Relaxed structures from a DFT study of interstitial H in amorphous In-Ga-Zn oxide (In:Ga:Zn = 3:1:2)

They can include metastable forms and reference structures, such as a clean host or a free molecule. Learned potentials proposed many of the starting structures, and made any amorphous part.

A periodic cell (Ga12HIn36O96Zn24, charge +1), relaxed in HSE06:
169
Lattice="12.9662 0 0 0 12.9662 0 0 0 12.9662" pbc="T T T"
Ga 0.686 0.459 0.081
Zn 4.505 6.99 0.079
O 6.869 8.644 0.145
Ga 8.952 11.743 0.204
In 10.555 1.954 0.391
In 12.13 5.423 0.627
O 8.844 3.003 0.68
Zn 7.325 1.835 0.791
Zn 3.949 0.021 0.894
O 0.992 4.496 0.88
O 5.942 5.839 0.923
Zn 8.799 4.871 1.062
O 4.95 11.169 1.064
O 12.645 12.274 1.125
O 2.132 0.51 1.204
In 10.915 9.351 1.255
O 7.627 12.877 1.371
Zn 4.858 4.319 1.507
In 0.765 10.56 1.494
In 3.53 9.693 1.687
O 11.783 7.333 1.767
O 1.571 8.517 1.793
O 9.759 11.238 1.822
O 6.135 2.89 1.906
In 6.857 7.634 1.926
O 4.547 7.963 1.853
O 10.623 4.821 1.95
O 9.145 8.446 2.01
O 10.379 1.278 2.443
Ga 1.691 4.236 2.583
O 8.18 5.947 2.564
O 3.389 5.004 2.658
In 6.036 11.883 2.691
O 4.401 0.483 2.809
In 10.097 6.809 2.944
Zn 0.474 7.37 2.886
O 12.069 10.224 2.888
O 2.329 10.946 2.906
In 11.443 12.34 2.888
Zn 10.159 3.217 3.002
O 6.919 9.85 2.954
Zn 8.723 0.356 3.063
In 2.101 0.55 3.263
O 1.467 2.624 3.441
O 0.507 5.462 3.371
In 5.558 1.989 3.649
In 4.02 6.729 3.633
In 8.943 10.039 3.584
O 6.132 6.994 3.863
O 6.966 0.413 4.035
In 7.082 4.947 3.983
O 0.023 0.132 4.181
O 8.569 3.382 4.164
O 9.727 11.987 4.274
Zn 2.025 9.588 4.362
Zn 12.903 2.064 4.642
O 11.435 3.347 4.58
O 5.488 3.779 4.64
O 10.103 8.507 4.559
O 3.803 8.659 4.625
O 5.218 11.188 4.622
Ga 12.33 4.982 4.702
O 10.674 5.848 4.674
O 0.579 8.241 4.699
In 5.954 9.129 4.693
Zn 11.889 9.399 4.69
O 2.631 0.503 5.255
O 7.737 10.333 5.531
O 3.617 6.133 5.618
In 9.671 3.752 5.834
O 1.74 10.818 5.842
In 3.619 11.741 5.848
In 6.773 12.199 5.788
O 7.659 5.217 6.077
O 11.704 10.659 6.117
O 0.181 5.615 6.205
In 10.295 7.095 6.272
In 0.25 12.232 6.276
In 4.206 4.324 6.37
Ga 0.547 7.392 6.401
In 10.014 11.895 6.383
O 0.261 2.526 6.5
H 7.061 4.559 6.476
O 6.113 8.063 6.521
O 8.326 0.122 6.789
In 2.202 1.881 6.836
O 4.305 2.279 6.792
In 3.999 7.905 6.771
O 11.505 0.166 7.074
O 11.917 8.036 7.078
O 5.163 12.557 7.07
O 10.197 5.164 7.204
Zn 7.925 9.423 7.224
Ga 6.977 6.585 7.286
O 3.875 10.099 7.341
O 8.68 7.641 7.382
O 1.949 7.986 7.423
O 9.841 2.555 7.614
O 2.365 3.914 7.625
O 5.628 5.162 7.614
Zn 1.958 9.982 7.72
Zn 11.876 1.894 7.822
Zn 0.484 4.582 7.827
O 1.421 0.261 7.886
O 9.549 10.488 8.041
Ga 8.671 1.227 8.192
In 11.567 9.788 8.215
In 5.307 1.339 8.331
O 0.403 10.748 8.409
O 7.182 2.227 8.697
O 6.728 10.075 8.694
Ga 10.322 4.274 8.781
O 4.354 7.559 8.853
In 4.902 11.125 8.853
O 12.065 3.658 8.952
O 0.522 6.208 9.138
O 7.126 6.665 9.151
Zn 9.053 7.345 9.373
Zn 2.691 3.495 9.462
In 2.372 7.08 9.483
O 9.037 0.027 9.586
In 5.227 5.629 9.606
In 0.443 12.446 9.597
O 5.897 12.752 9.607
O 10.449 6.009 9.817
In 8.346 10.907 9.804
O 11.896 1.143 9.899
O 3.96 2.006 9.868
O 11.454 8.569 9.937
O 3.046 11.497 9.887
In 6.149 8.418 10.035
O 9.216 3.639 10.172
O 3.261 5.246 10.16
Ga 12.117 6.859 10.155
O 11.524 11.473 10.259
Ga 7.549 2.986 10.354
O 8.294 8.82 10.422
Ga 10.588 0.041 10.598
O 1.935 8.738 10.637
Zn 3.2 0.287 10.791
In 12.503 2.901 10.933
O 1.49 3.326 10.942
O 6.24 4.202 10.86
O 4.947 9.927 10.978
Ga 3.067 10.115 11.125
O 5.497 6.912 11.325
O 1.35 0.054 11.373
Zn 9.805 5.046 11.44
Zn 11.482 9.901 11.355
Zn 6.414 12.952 11.421
O 6.972 1.847 11.73
In 4.931 2.588 11.683
O 7.575 11.439 11.834
O 12.706 6.654 11.931
Zn 6.818 5.755 12.144
O 4.606 0.533 12.164
O 11.247 4.038 12.198
In 2.27 4.766 12.191
O 9.94 0.181 12.336
Zn 8.595 8.431 12.334
O 8.685 6.19 12.483
O 9.83 9.982 12.482
O 2.684 6.726 12.578
In 1.183 8.127 12.597
Zn 6.048 10.287 12.629
O 12.479 1.81 12.772
O 3.869 3.698 12.934
O 12.602 9.547 12.916
O 2.479 10.18 12.879

A periodic cell (Ga12HIn36O96Zn24, charge +1), relaxed in r2SCAN:
169
Lattice="12.9662 0 0 0 12.9662 0 0 0 12.9662" pbc="T T T"
O 8.601 3.158 0.035
O 3.908 3.628 0.018
Zn 4.519 6.992 0.047
Ga 0.604 0.444 0.079
O 6.844 8.644 0.113
Ga 8.924 11.836 0.217
In 10.546 2.268 0.428
In 12.136 5.364 0.633
Zn 7.265 1.765 0.797
Zn 3.903 0.027 0.874
O 1.03 4.472 0.856
O 5.967 5.863 0.938
Zn 8.779 4.844 1.041
O 4.908 11.178 1.051
O 12.561 12.237 1.092
O 2.07 0.432 1.191
In 10.868 9.377 1.223
O 7.587 12.884 1.406
Zn 4.933 4.312 1.51
In 0.723 10.544 1.498
O 10.604 4.223 1.67
In 3.506 9.674 1.693
O 11.686 7.189 1.76
O 4.523 7.936 1.821
O 1.517 8.469 1.778
O 9.725 11.261 1.823
O 6.238 2.904 1.93
In 6.861 7.665 1.915
O 9.08 8.506 1.987
O 10.244 1.319 2.38
O 8.261 5.897 2.545
Ga 1.712 4.201 2.57
O 3.406 4.985 2.619
In 5.976 11.891 2.708
O 4.365 0.526 2.792
Zn 0.43 7.31 2.866
O 6.878 9.868 2.946
O 12.013 10.193 2.886
O 2.294 10.92 2.923
In 11.371 12.372 2.852
In 10.02 6.945 3.023
Zn 8.646 0.434 3.117
Zn 10.167 3.138 3.203
In 2.075 0.516 3.256
O 0.472 5.398 3.318
O 1.475 2.599 3.453
In 4.037 6.696 3.633
In 8.903 10.115 3.587
In 5.55 2.037 3.673
O 6.16 7.029 3.835
O 12.929 0.142 4.142
O 6.909 0.425 4.067
In 7.156 5.036 4.119
O 8.517 3.316 4.231
O 9.677 12.069 4.282
Zn 1.995 9.527 4.356
O 5.485 3.867 4.593
O 10.754 5.862 4.599
O 10.036 8.54 4.56
O 3.792 8.638 4.614
O 5.185 11.172 4.638
Zn 12.899 2.055 4.665
O 11.426 3.332 4.686
Ga 12.365 4.949 4.735
O 0.546 8.201 4.663
In 5.965 9.108 4.72
Zn 11.868 9.379 4.706
O 2.505 0.396 5.281
O 7.725 10.363 5.538
O 3.714 6.107 5.643
In 6.732 12.214 5.826
In 9.557 3.873 5.908
O 8.093 5.624 5.899
O 1.675 10.716 5.864
In 3.553 11.646 5.856
O 11.648 10.683 6.087
O 0.307 5.586 6.176
In 10.189 7.036 6.239
In 0.253 12.224 6.253
In 4.33 4.297 6.39
Ga 0.544 7.38 6.395
In 9.983 11.968 6.397
O 0.296 2.561 6.507
O 6.163 8.006 6.546
O 4.347 2.207 6.675
O 8.271 0.183 6.846
In 2.224 1.865 6.823
In 4.018 7.884 6.788
O 11.883 8.013 6.997
O 11.518 0.215 7.057
O 5.078 12.495 7.082
O 10.445 5.161 7.219
Ga 7.118 6.49 7.241
Zn 7.919 9.438 7.226
O 1.951 7.94 7.437
O 3.828 10.037 7.378
O 8.783 7.762 7.501
O 2.447 3.908 7.6
O 5.878 4.946 7.639
O 9.808 2.622 7.663
Zn 11.876 1.933 7.804
Zn 0.532 4.559 7.798
Zn 1.901 9.912 7.783
O 1.414 0.254 7.9
O 9.52 10.581 8.047
In 11.498 9.749 8.148
Ga 8.654 1.304 8.247
H 7.027 3.228 8.201
In 5.251 1.27 8.301
O 0.336 10.728 8.403
O 7.079 2.334 8.596
O 6.708 10.071 8.667
Ga 10.394 4.287 8.814
O 4.414 7.449 8.843
O 12.139 3.641 8.945
In 4.878 11.103 8.867
O 7.211 6.632 9.136
O 0.599 6.151 9.184
Zn 2.693 3.475 9.427
Zn 9.141 7.428 9.412
O 6.027 12.715 9.538
O 8.985 0.144 9.649
In 5.388 5.538 9.614
In 2.465 7.005 9.555
In 0.333 12.45 9.567
O 3.938 1.949 9.821
O 10.508 6.033 9.791
In 8.293 10.997 9.793
O 11.846 1.164 9.89
O 11.446 8.565 9.918
O 3.027 11.511 9.884
In 6.177 8.395 9.985
Ga 12.18 6.868 10.145
O 9.25 3.67 10.188
O 3.408 5.134 10.179
O 11.432 11.525 10.304
O 8.292 8.875 10.419
O 1.927 8.746 10.575
Ga 10.537 0.119 10.686
Zn 3.067 0.309 10.775
In 12.572 2.87 10.915
O 1.584 3.239 10.957
O 4.938 9.921 10.957
O 6.374 4.187 11.053
Ga 3.05 10.117 11.113
Ga 7.883 3.087 11.191
O 5.536 6.904 11.309
Zn 11.455 9.916 11.328
O 1.249 0.037 11.362
Zn 9.877 5.182 11.427
Zn 6.261 12.841 11.417
In 4.917 2.574 11.619
O 6.863 1.679 11.782
O 12.705 6.657 11.939
O 7.544 11.453 11.858
O 4.498 0.494 12.113
O 11.304 4.088 12.082
In 2.338 4.724 12.196
Zn 6.887 5.848 12.186
Zn 8.59 8.493 12.321
O 9.878 0.339 12.408
O 2.72 6.733 12.423
O 8.758 6.286 12.505
O 9.81 10.049 12.462
In 1.182 8.123 12.568
Zn 6.018 10.284 12.626
O 12.46 1.85 12.796
O 12.564 9.523 12.9
O 2.446 10.139 12.869

A periodic cell (Ga12HIn36O96Zn24, charge +1), relaxed in HSE06:
169
Lattice="12.9662 0 0 0 12.9662 0 0 0 12.9662" pbc="T T T"
O 8.612 3.154 0.032
Ga 0.614 0.439 0.079
Zn 4.515 6.988 0.055
O 6.855 8.641 0.142
Ga 8.927 11.842 0.208
In 10.552 2.263 0.432
In 12.134 5.354 0.631
Zn 7.269 1.763 0.785
Zn 3.904 0.025 0.885
O 1.022 4.478 0.873
O 5.965 5.865 0.942
Zn 8.801 4.85 1.048
O 4.911 11.168 1.064
O 12.596 12.224 1.104
O 2.074 0.459 1.203
In 10.863 9.392 1.225
O 7.58 12.877 1.395
Zn 4.922 4.308 1.5
In 0.722 10.518 1.507
O 10.612 4.193 1.661
In 3.501 9.665 1.676
O 11.67 7.158 1.765
O 4.519 7.943 1.838
O 1.504 8.46 1.764
O 9.725 11.281 1.818
O 6.228 2.896 1.915
In 6.849 7.651 1.923
O 9.097 8.522 2.001
O 10.256 1.305 2.377
Ga 1.711 4.223 2.584
O 3.411 4.989 2.639
O 8.267 5.905 2.558
In 5.966 11.883 2.715
O 4.378 0.535 2.802
In 11.389 12.365 2.845
Zn 0.414 7.316 2.866
O 12.005 10.191 2.879
O 2.297 10.882 2.906
In 10.016 6.962 3.034
O 6.885 9.873 2.966
Zn 8.665 0.367 3.087
Zn 10.171 3.121 3.209
In 2.08 0.567 3.257
O 0.481 5.411 3.345
O 1.468 2.619 3.455
In 4.051 6.693 3.644
In 8.902 10.107 3.59
In 5.588 2.03 3.656
O 6.162 7.025 3.833
O 12.932 0.15 4.136
O 6.92 0.407 4.057
In 7.16 5.036 4.126
O 8.525 3.334 4.236
O 9.699 12.031 4.282
Zn 2.009 9.531 4.369
O 5.512 3.837 4.605
O 10.748 5.886 4.607
O 10.031 8.546 4.568
O 3.802 8.623 4.63
O 5.183 11.173 4.636
Zn 12.89 2.067 4.662
O 11.42 3.352 4.692
Ga 12.352 4.965 4.74
O 0.545 8.215 4.666
In 5.959 9.115 4.72
Zn 11.861 9.386 4.711
O 2.516 0.417 5.271
O 7.711 10.36 5.543
O 3.737 6.098 5.647
In 3.567 11.676 5.849
In 6.742 12.21 5.817
In 9.545 3.875 5.914
O 8.063 5.603 5.91
O 1.693 10.753 5.859
O 11.672 10.689 6.1
O 0.282 5.601 6.186
In 0.254 12.24 6.241
In 10.193 7.038 6.25
In 4.332 4.291 6.391
Ga 0.538 7.389 6.392
In 10 11.952 6.396
O 0.293 2.553 6.503
O 6.153 8.009 6.534
O 4.315 2.218 6.701
O 8.29 0.153 6.833
In 2.208 1.869 6.828
In 4.018 7.886 6.782
O 11.517 0.216 7.029
O 11.877 8.024 6.99
O 5.096 12.509 7.064
O 10.41 5.162 7.223
Ga 7.094 6.489 7.233
Zn 7.919 9.437 7.227
O 1.952 7.956 7.417
O 3.841 10.056 7.365
O 8.771 7.751 7.487
O 2.432 3.899 7.609
O 9.793 2.616 7.655
O 5.849 4.954 7.653
Zn 11.866 1.933 7.794
Zn 0.528 4.567 7.803
Zn 1.91 9.937 7.761
O 1.397 0.255 7.893
O 9.544 10.566 8.051
Ga 8.651 1.284 8.227
H 7.023 3.205 8.178
In 11.521 9.748 8.152
In 5.227 1.277 8.3
O 0.345 10.725 8.431
O 7.07 2.305 8.545
O 6.719 10.083 8.684
Ga 10.386 4.287 8.814
O 4.404 7.464 8.832
O 12.123 3.642 8.947
In 4.884 11.103 8.854
O 7.185 6.648 9.123
O 0.591 6.176 9.172
Zn 2.704 3.496 9.443
Zn 9.115 7.41 9.397
In 2.456 7.011 9.52
O 5.964 12.733 9.536
O 8.986 0.118 9.629
In 5.375 5.554 9.619
In 0.331 12.455 9.569
O 3.937 1.962 9.832
O 10.506 6.041 9.791
In 8.324 10.963 9.797
O 11.843 1.164 9.884
O 11.472 8.576 9.918
O 3.049 11.486 9.893
In 6.17 8.399 9.978
O 9.231 3.679 10.177
O 3.399 5.17 10.176
Ga 12.178 6.874 10.151
O 11.444 11.538 10.323
O 8.288 8.861 10.422
O 1.955 8.709 10.6
Ga 10.533 0.122 10.677
Zn 3.09 0.283 10.784
In 12.563 2.864 10.912
O 1.551 3.295 10.95
O 6.365 4.191 11.044
O 4.951 9.908 10.962
Ga 3.067 10.092 11.114
Ga 7.88 3.109 11.205
O 5.536 6.917 11.305
Zn 11.467 9.919 11.335
O 1.256 0.048 11.354
Zn 9.887 5.173 11.42
Zn 6.279 12.853 11.398
In 4.918 2.569 11.618
O 6.86 1.696 11.771
O 7.552 11.45 11.843
O 12.701 6.654 11.943
O 4.51 0.501 12.126
O 11.311 4.08 12.082
In 2.326 4.727 12.209
Zn 6.875 5.853 12.186
Zn 8.585 8.495 12.325
O 9.871 0.344 12.395
O 8.754 6.259 12.505
O 2.708 6.711 12.493
O 9.813 10.046 12.468
In 1.182 8.108 12.573
Zn 6.029 10.278 12.632
O 12.446 1.823 12.776
O 12.561 9.507 12.915
O 2.453 10.127 12.863
O 3.909 3.64 12.958

A periodic cell (Ga12HIn36O96Zn24, charge +1), relaxed in r2SCAN:
169
Lattice="12.9662 0 0 0 12.9662 0 0 0 12.9662" pbc="T T T"
Ga 0.61 0.412 0.035
O 3.93 3.677 0.015
Zn 4.668 7.102 0.019
O 6.768 8.566 0.1
In 10.51 2.147 0.363
O 8.715 3.142 0.439
Ga 8.713 12.13 0.384
In 12.18 5.454 0.651
Zn 3.893 0.007 0.878
Zn 7.221 2.038 0.937
O 1.06 4.529 0.892
O 5.954 5.854 0.917
Zn 8.839 4.912 1.065
In 10.813 9.308 1.136
O 4.934 11.234 1.137
O 12.552 12.231 1.059
O 2.067 0.445 1.151
O 7.536 0.149 1.513
In 0.676 10.532 1.511
Zn 4.887 4.336 1.555
In 3.513 9.724 1.739
O 9.685 11.217 1.66
O 11.744 7.327 1.77
O 1.554 8.527 1.82
O 10.65 4.787 1.943
In 6.907 7.642 1.946
O 4.557 7.995 1.861
O 9.05 8.45 2.075
O 6.214 3.057 2.292
O 10.304 1.37 2.391
Ga 1.742 4.23 2.596
O 8.192 5.882 2.579
O 3.441 4.995 2.743
O 4.287 0.569 2.846
O 11.914 10.208 2.838
In 6.013 12.055 2.765
In 11.278 12.383 2.76
Zn 0.463 7.36 2.883
O 6.929 10.078 2.927
O 2.244 10.971 2.949
Zn 10.356 3.25 3.046
In 10.062 6.843 3.002
In 2.013 0.458 3.209
O 1.497 2.601 3.442
O 0.552 5.46 3.362
Zn 8.637 0.92 3.482
In 8.939 10.142 3.558
In 4.127 6.744 3.678
In 7.174 4.627 3.857
O 6.202 7.205 3.879
In 5.226 2.044 3.997
O 12.847 0.134 4.065
O 6.82 0.57 4.196
O 8.687 3.029 4.157
O 9.651 12.14 4.236
Zn 2.013 9.583 4.405
Zn 12.884 2.05 4.573
O 11.479 3.391 4.641
O 10.056 8.544 4.599
In 5.996 9.226 4.649
Zn 11.876 9.383 4.639
Ga 12.426 4.993 4.741
O 10.815 5.896 4.662
O 0.575 8.231 4.693
O 3.807 8.692 4.655
O 5.179 11.243 4.683
O 5.49 3.928 4.775
O 2.304 0.293 5.262
O 8.047 5.436 5.635
O 7.761 10.416 5.578
O 3.834 6.168 5.736
In 9.615 3.83 5.857
In 3.561 11.722 5.919
In 6.729 12.256 5.885
O 1.702 10.702 5.962
O 11.718 10.666 6.061
In 0.28 12.284 6.135
O 0.334 5.604 6.216
O 4.192 2.118 6.262
In 10.322 7.087 6.261
In 4.137 4.263 6.41
Ga 0.613 7.406 6.418
In 10.012 11.896 6.362
O 0.189 2.365 6.458
O 6.266 8.12 6.535
O 8.361 0.158 6.801
In 2.139 1.8 6.808
Ga 7.353 6.642 6.803
In 4.091 8.002 6.771
O 11.965 8.022 7.061
O 5.078 12.69 7.104
O 11.559 0.031 7.238
O 10.315 5.168 7.247
Zn 7.901 9.483 7.277
O 2.029 7.992 7.448
O 3.931 10.114 7.428
O 8.779 7.705 7.512
O 9.856 2.551 7.633
O 2.283 3.802 7.595
Zn 11.819 1.858 7.809
O 1.447 0.142 7.891
Zn 0.461 4.576 7.859
Zn 1.999 10.016 7.868
H 6.981 4.75 8.118
In 11.589 9.796 8.132
O 9.561 10.463 8.066
In 5.261 1.681 8.245
O 5.111 3.896 8.188
Ga 8.676 1.212 8.253
O 7.079 5.685 8.383
O 0.418 10.568 8.678
O 7.262 2.263 8.77
Ga 10.335 4.217 8.811
O 4.514 7.432 8.793
O 6.731 10.195 8.762
In 4.935 11.334 8.865
O 12.102 3.61 8.96
O 0.562 6.201 9.099
Zn 2.669 3.522 9.448
Zn 9.509 7.574 9.396
In 2.422 7.087 9.453
In 0.284 12.444 9.539
O 5.869 0.031 9.578
In 5.224 5.457 9.579
O 8.981 0.001 9.656
O 3.821 1.958 9.845
O 11.347 8.444 9.833
O 11.815 1.137 9.944
O 10.514 5.927 9.867
In 8.46 10.829 9.923
O 3.062 11.493 9.876
In 6.029 8.5 9.999
O 9.278 3.549 10.249
O 3.227 5.275 10.188
Ga 12.184 6.777 10.173
O 8.159 8.627 10.293
O 11.362 11.438 10.315
Ga 7.604 2.88 10.498
O 2.026 8.737 10.62
Ga 10.515 0.056 10.694
Zn 3.08 0.306 10.728
O 6.283 4.127 10.944
In 12.545 2.878 10.954
O 1.532 3.336 10.991
O 4.962 9.956 11.085
O 5.696 6.82 11.162
Ga 3.085 10.165 11.152
O 1.247 0.027 11.317
Zn 11.512 9.795 11.293
Zn 6.35 12.916 11.396
Zn 9.795 5.006 11.469
In 4.869 2.517 11.64
O 6.915 1.777 11.857
O 12.833 6.63 11.92
O 7.574 11.464 11.947
O 4.513 0.47 12.128
O 11.288 4.066 12.228
In 2.345 4.81 12.213
Zn 6.835 5.591 12.177
Zn 8.491 8.213 12.243
O 9.853 9.537 12.28
O 9.848 0.329 12.402
O 8.678 6.183 12.47
O 2.836 6.781 12.588
In 1.279 8.146 12.603
O 12.457 1.822 12.807
Zn 6.057 10.301 12.753
O 12.621 9.506 12.87
O 2.473 10.188 12.9

A periodic cell (Ga12HIn36O96Zn24, charge +1), relaxed in HSE06:
169
Lattice="12.9662 0 0 0 12.9662 0 0 0 12.9662" pbc="T T T"
Zn 4.632 7.074 0.041
Ga 0.649 0.415 0.054
O 6.799 8.581 0.128
Ga 8.77 12.052 0.324
In 10.535 2.101 0.384
O 8.762 3.09 0.484
In 12.153 5.429 0.653
Zn 7.255 1.954 0.821
Zn 3.912 0.017 0.908
O 1.034 4.537 0.907
O 5.949 5.866 0.915
Zn 8.799 4.872 1.099
In 10.839 9.297 1.145
O 4.937 11.201 1.128
O 12.609 12.222 1.08
O 2.089 0.48 1.191
O 7.575 0.055 1.474
Zn 4.863 4.351 1.518
In 0.7 10.508 1.519
In 3.507 9.695 1.712
O 9.72 11.211 1.657
O 11.747 7.308 1.757
O 1.553 8.504 1.806
In 6.892 7.642 1.948
O 4.563 7.991 1.892
O 6.116 2.94 2.021
O 10.629 4.778 1.95
O 9.088 8.447 2.071
O 10.31 1.339 2.414
Ga 1.725 4.244 2.604
O 8.181 5.925 2.572
O 3.429 5.001 2.74
O 11.946 10.19 2.841
In 5.987 11.96 2.762
In 11.346 12.343 2.772
O 4.327 0.534 2.869
Zn 0.452 7.358 2.887
O 2.274 10.921 2.933
In 10.076 6.819 2.975
O 6.926 9.979 2.957
Zn 10.22 3.247 3.081
In 2.036 0.536 3.238
Zn 8.659 0.586 3.23
O 1.468 2.622 3.445
O 0.547 5.463 3.383
In 8.947 10.079 3.554
In 4.095 6.726 3.688
In 5.452 2.051 3.759
O 6.181 7.105 3.884
In 7.142 4.94 4.05
O 12.871 0.141 4.075
O 6.894 0.486 4.113
O 8.588 3.295 4.197
O 9.69 12.031 4.207
Zn 2.025 9.571 4.402
Zn 12.856 2.06 4.595
O 11.438 3.39 4.634
O 10.048 8.538 4.603
O 5.532 3.846 4.724
Ga 12.397 4.983 4.737
O 10.817 5.926 4.654
O 0.576 8.235 4.698
O 3.817 8.644 4.676
In 5.985 9.19 4.677
Zn 11.865 9.373 4.661
O 5.182 11.208 4.662
O 2.329 0.336 5.274
O 7.744 10.409 5.569
O 8.098 5.636 5.748
O 3.908 6.121 5.748
In 9.607 3.843 5.88
O 1.722 10.744 5.923
In 3.579 11.75 5.883
In 6.74 12.253 5.853
O 11.726 10.669 6.078
In 0.282 12.289 6.141
O 0.31 5.598 6.207
In 10.259 7.075 6.252
In 10.025 11.897 6.342
In 4.18 4.218 6.424
Ga 0.57 7.393 6.414
O 4.17 2.112 6.468
O 0.201 2.433 6.467
O 6.234 8.155 6.554
O 8.366 0.126 6.788
In 2.121 1.821 6.849
In 4.073 7.971 6.781
Ga 7.343 6.741 6.952
O 11.917 8.021 7.029
O 11.535 0.101 7.105
O 5.109 12.648 7.065
O 10.316 5.172 7.252
Zn 7.926 9.546 7.286
O 2.008 7.979 7.421
O 3.911 10.108 7.397
O 9.838 2.559 7.631
O 2.295 3.827 7.628
O 8.799 7.778 7.567
Zn 11.825 1.872 7.804
Zn 0.458 4.57 7.846
Zn 1.979 10.009 7.801
O 1.392 0.167 7.896
In 11.594 9.781 8.126
O 9.584 10.496 8.088
Ga 8.684 1.197 8.226
O 5.209 3.98 8.188
H 6.849 4.849 8.174
In 5.244 1.696 8.281
O 7.073 5.754 8.485
O 0.415 10.584 8.634
O 7.252 2.209 8.758
Ga 10.331 4.235 8.817
O 4.491 7.454 8.808
O 6.718 10.201 8.773
In 4.912 11.319 8.813
O 12.084 3.621 8.972
O 0.539 6.228 9.083
In 2.39 7.101 9.434
Zn 9.52 7.607 9.434
Zn 2.656 3.54 9.478
O 5.766 0.023 9.575
In 5.175 5.484 9.627
In 0.347 12.421 9.584
O 9.007 12.951 9.633
O 11.36 8.456 9.84
O 11.847 1.126 9.918
O 3.843 2.013 9.895
O 10.507 5.942 9.886
In 8.434 10.837 9.909
O 3.072 11.491 9.886
In 6.022 8.505 10.011
O 9.252 3.577 10.226
O 3.187 5.313 10.195
Ga 12.176 6.774 10.181
O 8.146 8.653 10.318
O 11.443 11.458 10.337
Ga 7.58 2.916 10.439
O 2.016 8.723 10.629
Ga 10.545 0.05 10.664
Zn 3.149 0.303 10.748
In 12.524 2.866 10.949
O 1.481 3.379 10.988
O 6.274 4.145 10.953
O 4.951 9.936 11.091
Ga 3.08 10.15 11.145
O 5.67 6.846 11.18
O 1.301 0.037 11.341
Zn 11.514 9.807 11.303
Zn 6.351 12.925 11.361
Zn 9.796 4.991 11.479
In 4.886 2.541 11.682
O 6.929 1.783 11.784
O 12.817 6.619 11.927
O 7.579 11.459 11.905
O 4.549 0.5 12.169
O 11.284 4.037 12.232
In 2.293 4.825 12.215
Zn 6.835 5.629 12.171
Zn 8.509 8.22 12.266
O 9.863 9.564 12.306
O 9.872 0.302 12.376
O 8.682 6.164 12.49
O 2.803 6.773 12.619
In 1.26 8.134 12.603
Zn 6.059 10.289 12.731
O 12.456 1.787 12.788
O 3.892 3.724 12.937
O 12.626 9.502 12.882
O 2.474 10.173 12.893
